Relaxed structures: Cmc21 K2Se3(010) on I4/m XeIF7(001)

1 cell of K2Se3(010) on 1 of XeIF7(001), with [100] along [100]; the film is strained by −2.1% and −2.8% in the plane and +2.3% along its normal. The learned potential PET-MAD placed the film on the substrate, for up to three pairs of terminations. DFT then relaxed up to 6 Å on each side of the interface, with the rest of the substrate held and the rest of the film rigid, and the same atoms of each slab alone.

The interface (56 F, 8 I, 20 K, 30 Se and 8 Xe atoms), relaxed in r2SCAN+rVV10:
122
Lattice="7.4152 0 0 0 7.4152 0 0 0 64" pbc="T T F"
F 3.729 3.703 7.362
F 3.175 1.883 8.912
F 5.536 3.153 8.933
F 1.909 4.251 8.916
F 4.261 5.51 8.935
I 3.718 3.696 9.218
Xe 3.721 0 11.527
F 4.522 1.861 11.515
F 1.885 2.907 11.507
Xe 0.021 3.707 11.516
F 5.577 4.513 11.51
F 2.916 5.555 11.503
F 0.005 7.414 12.737
I 3.71 3.711 13.716
F 3.228 1.887 14.028
F 5.532 3.225 14.035
F 1.885 4.188 14.031
F 4.188 5.534 14.042
F 5.596 0.477 14.271
F 0.473 1.823 14.281
F 6.935 5.593 14.283
F 1.825 6.947 14.285
I 0 0 14.615
F 3.708 3.708 15.576
Xe 3.708 0 16.81
F 1.83 0.789 16.81
F 6.626 1.83 16.81
Xe 0 3.708 16.81
F 0.789 5.586 16.81
F 5.586 6.626 16.81
F 3.708 3.708 18.044
I 0 0 19.005
F 5.608 0.48 19.332
F 0.48 1.808 19.332
F 6.935 5.608 19.332
F 1.808 6.935 19.332
F 3.228 1.9 19.556
F 5.515 3.228 19.556
F 1.9 4.188 19.556
F 4.188 5.515 19.556
I 3.708 3.708 19.883
F 0 0 20.844
Xe 3.708 0 22.078
F 4.497 1.878 22.078
F 1.878 2.918 22.078
Xe 0 3.708 22.078
F 5.537 4.497 22.078
F 2.918 5.537 22.078
F 0 0 23.312
I 3.708 3.708 24.273
F 5.54 3.279 24.529
F 4.186 5.527 24.545
F 3.236 1.907 24.648
F 5.548 0.506 24.733
F 1.906 4.202 24.653
F 0.457 1.9 24.751
F 1.748 7.026 24.934
F 6.935 5.683 24.986
I 7.351 0.115 25.157
F 3.771 3.741 26.124
F 6.09 2.172 26.865
Xe 7.283 3.628 27.481
Xe 3.701 6.94 27.523
F 0.956 0.908 28.116
F 6.67 6.696 28.126
F 1.177 4.952 28.348
F 6.234 1.245 29.535
I 0.221 7.401 29.702
F 1.296 1.556 30.361
F 6.333 5.862 30.358
K 0.761 4.046 30.822
F 1.933 6.285 31.036
K 4.193 7.398 30.95
F 7.015 0.368 31.611
Se 3.868 3.911 32.894
Se 5.938 3.013 33.139
Se 2.38 2.189 33.185
Se 0.93 6.58 33.846
Se 2.957 5.913 34.84
Se 6.468 6.136 35.175
K 4.542 1.341 35.493
K 0.763 3.408 35.587
K 4.648 4.975 37.521
K 0.935 7.011 37.646
Se 2.814 2.341 38.261
Se 6.492 2.349 38.267
Se 0.943 3.734 38.809
Se 4.648 0.03 39.701
Se 2.787 6.052 40.243
Se 6.519 6.052 40.242
K 4.644 3.303 40.864
K 0.94 1.263 40.986
K 0.94 4.975 42.819
K 4.643 7.011 42.944
Se 2.784 2.349 43.565
Se 6.522 2.341 43.558
Se 4.651 3.734 44.106
Se 0.94 0.03 44.999
Se 2.811 6.052 45.54
Se 6.495 6.052 45.541
K 0.936 3.303 46.162
K 4.647 1.263 46.284
K 4.648 4.975 48.117
K 0.935 7.011 48.241
Se 2.814 2.341 48.856
Se 6.492 2.349 48.863
Se 0.943 3.734 49.404
Se 4.648 0.03 50.297
Se 2.787 6.052 50.839
Se 6.519 6.052 50.838
K 4.644 3.303 51.46
K 0.94 1.263 51.582
K 0.935 5.017 53.419
K 4.647 6.977 53.511
Se 2.769 2.341 54.175
Se 6.522 2.333 54.167
Se 4.649 3.744 54.698
Se 0.942 7.394 55.69
Se 2.827 6.015 56.19
Se 6.463 6.03 56.191
K 4.638 1.166 56.703
K 0.929 3.436 56.662

The strained slab of Cmc21 K2Se3(010) alone (20 K and 30 Se atoms), relaxed in r2SCAN+rVV10:
50
Lattice="7.4152 0 0 0 7.4152 0 0 0 38.4" pbc="T T F"
K 0.515 5.056 7.072
K 4.223 7.299 7.1
Se 2.343 2.479 7.559
Se 6.11 2.475 7.563
Se 4.228 3.872 8.036
Se 0.52 0.236 9.077
Se 2.382 6.215 9.588
Se 6.073 6.214 9.588
K 0.525 3.438 10.229
K 4.233 1.497 10.303
K 4.231 5.152 12.169
K 0.519 7.188 12.294
Se 2.398 2.519 12.909
Se 6.075 2.526 12.915
Se 0.527 3.911 13.457
Se 4.231 0.208 14.349
Se 2.37 6.23 14.891
Se 6.102 6.229 14.891
K 4.227 3.481 15.512
K 0.523 1.441 15.634
K 0.524 5.152 17.467
K 4.226 7.188 17.592
Se 2.367 2.526 18.213
Se 6.105 2.519 18.207
Se 4.235 3.911 18.755
Se 0.523 0.208 19.647
Se 2.395 6.229 20.189
Se 6.078 6.23 20.189
K 0.519 3.481 20.81
K 4.231 1.441 20.932
K 4.231 5.152 22.765
K 0.519 7.188 22.89
Se 2.398 2.519 23.505
Se 6.075 2.526 23.511
Se 0.527 3.911 24.053
Se 4.231 0.208 24.945
Se 2.37 6.23 25.487
Se 6.102 6.229 25.486
K 4.227 3.481 26.108
K 0.523 1.441 26.23
K 0.518 5.194 28.067
K 4.231 7.154 28.16
Se 2.353 2.518 28.823
Se 6.105 2.51 28.815
Se 4.233 3.922 29.346
Se 0.525 0.156 30.338
Se 2.411 6.193 30.838
Se 6.046 6.207 30.839
K 0.513 3.613 31.31
K 4.221 1.344 31.351

The interface (56 F, 8 I, 20 K, 30 Se and 8 Xe atoms), relaxed in r2SCAN+rVV10:
122
Lattice="7.4152 0 0 0 7.4152 0 0 0 64" pbc="T T F"
F 3.729 3.703 7.166
F 3.175 1.883 8.716
F 5.536 3.153 8.737
F 1.909 4.251 8.72
F 4.261 5.51 8.739
I 3.718 3.696 9.022
Xe 3.721 0 11.331
F 4.522 1.861 11.319
F 1.885 2.907 11.31
Xe 0.021 3.707 11.32
F 5.577 4.513 11.314
F 2.916 5.555 11.307
F 0.005 7.414 12.541
I 3.71 3.711 13.52
F 3.228 1.887 13.832
F 5.532 3.225 13.839
F 1.885 4.188 13.835
F 4.188 5.534 13.846
F 5.596 0.477 14.075
F 0.473 1.823 14.085
F 6.935 5.593 14.087
F 1.825 6.947 14.088
I 0 0 14.419
F 3.708 3.708 15.38
Xe 3.708 0 16.614
F 1.83 0.789 16.614
F 6.626 1.83 16.614
Xe 0 3.708 16.614
F 0.789 5.586 16.614
F 5.586 6.626 16.614
F 3.708 3.708 17.848
I 0 0 18.809
F 5.608 0.48 19.136
F 0.48 1.808 19.136
F 6.935 5.608 19.136
F 1.808 6.935 19.136
F 3.228 1.9 19.36
F 5.515 3.228 19.36
F 1.9 4.188 19.36
F 4.188 5.515 19.36
I 3.708 3.708 19.687
F 0 0 20.648
Xe 3.708 0 21.882
F 4.497 1.878 21.882
F 1.878 2.918 21.882
Xe 0 3.708 21.882
F 5.537 4.497 21.882
F 2.918 5.537 21.882
F 0 0 23.116
I 3.708 3.708 24.077
F 4.169 5.533 24.336
F 5.515 0.589 24.415
F 5.531 3.286 24.387
F 1.903 4.223 24.414
F 0.455 1.907 24.54
F 3.213 1.912 24.453
F 6.851 5.715 24.789
F 1.675 7.029 24.832
I 7.279 0.149 24.946
F 3.728 3.753 25.927
F 6.318 2.229 26.807
Xe 3.919 7.166 27.098
Xe 0.173 3.672 27.38
F 0.831 0.385 27.692
F 1.448 5.081 28.084
F 6.541 6.43 28.606
F 1.894 1.44 29.494
F 6.733 1.4 29.475
I 0.546 7.406 29.567
K 4.304 0.554 30.342
F 2.406 6.332 30.59
Se 4.373 4.396 31.014
F 6.504 6.674 30.967
F 0.781 0.863 31.57
Se 2.614 3.176 31.716
Se 6.263 3.356 31.681
K 0.884 5.815 32.515
K 0.678 1.654 34.042
K 4.462 3.805 34.428
Se 2.634 6.513 35.139
Se 6.347 6.455 35.133
Se 4.512 0.479 35.481
Se 0.785 4.18 36.459
Se 2.651 2.797 36.998
Se 6.335 2.797 36.998
K 0.776 0.048 37.62
K 4.487 5.423 37.742
K 4.488 1.72 39.575
K 0.775 3.756 39.699
Se 2.654 6.501 40.314
Se 6.332 6.509 40.32
Se 0.783 0.479 40.862
Se 4.487 4.19 41.754
Se 2.627 2.797 42.296
Se 6.359 2.797 42.296
K 4.484 0.048 42.917
K 0.78 5.423 43.039
K 0.78 1.72 44.873
K 4.483 3.756 44.997
Se 2.624 6.509 45.618
Se 6.362 6.501 45.612
Se 4.491 0.479 46.16
Se 0.78 4.19 47.052
Se 2.651 2.797 47.594
Se 6.335 2.797 47.594
K 0.776 0.048 48.215
K 4.487 5.423 48.337
K 4.488 1.72 50.17
K 0.775 3.756 50.295
Se 2.654 6.501 50.91
Se 6.332 6.509 50.916
Se 0.783 0.479 51.458
Se 4.489 4.142 52.416
Se 2.608 2.767 52.971
Se 6.364 2.762 52.972
K 4.489 0.001 53.515
K 0.783 5.427 53.488
K 0.769 1.583 55.481
K 4.479 3.795 55.694
Se 2.535 6.411 56.138
Se 6.439 6.382 56.112
Se 4.501 0.149 56.794

The strained slab of Cmc21 K2Se3(010) alone (20 K and 30 Se atoms), relaxed in r2SCAN+rVV10:
50
Lattice="7.4152 0 0 0 7.4152 0 0 0 40.32" pbc="T T F"
Se 4.545 3.814 7.292
Se 2.588 2.698 8.055
Se 6.5 2.697 8.06
K 4.543 0.102 8.393
K 0.837 5.32 8.591
K 0.838 1.738 10.616
K 4.546 3.731 10.567
Se 2.675 6.472 11.163
Se 6.417 6.472 11.163
Se 4.546 0.453 11.679
Se 0.842 4.212 12.69
Se 2.708 2.8 13.199
Se 6.392 2.8 13.2
K 0.833 0.051 13.821
K 4.545 5.426 13.943
K 4.545 1.723 15.776
K 0.832 3.759 15.9
Se 2.711 6.505 16.515
Se 6.389 6.512 16.522
Se 0.841 0.482 17.063
Se 4.545 4.193 17.956
Se 2.684 2.8 18.497
Se 6.416 2.8 18.497
K 4.541 0.051 19.119
K 0.837 5.426 19.241
K 0.838 1.723 21.074
K 4.54 3.759 21.198
Se 2.681 6.512 21.82
Se 6.419 6.505 21.813
Se 4.548 0.482 22.361
Se 0.837 4.193 23.253
Se 2.708 2.8 23.795
Se 6.392 2.8 23.795
K 0.833 0.051 24.416
K 4.545 5.426 24.539
K 4.545 1.723 26.372
K 0.832 3.759 26.496
Se 2.711 6.505 27.111
Se 6.389 6.512 27.117
Se 0.841 0.482 27.659
Se 4.547 4.146 28.617
Se 2.665 2.77 29.172
Se 6.421 2.766 29.174
K 4.546 0.004 29.716
K 0.841 5.43 29.689
K 0.826 1.586 31.682
K 4.536 3.798 31.895
Se 2.592 6.414 32.339
Se 6.496 6.385 32.313
Se 4.558 0.152 32.995
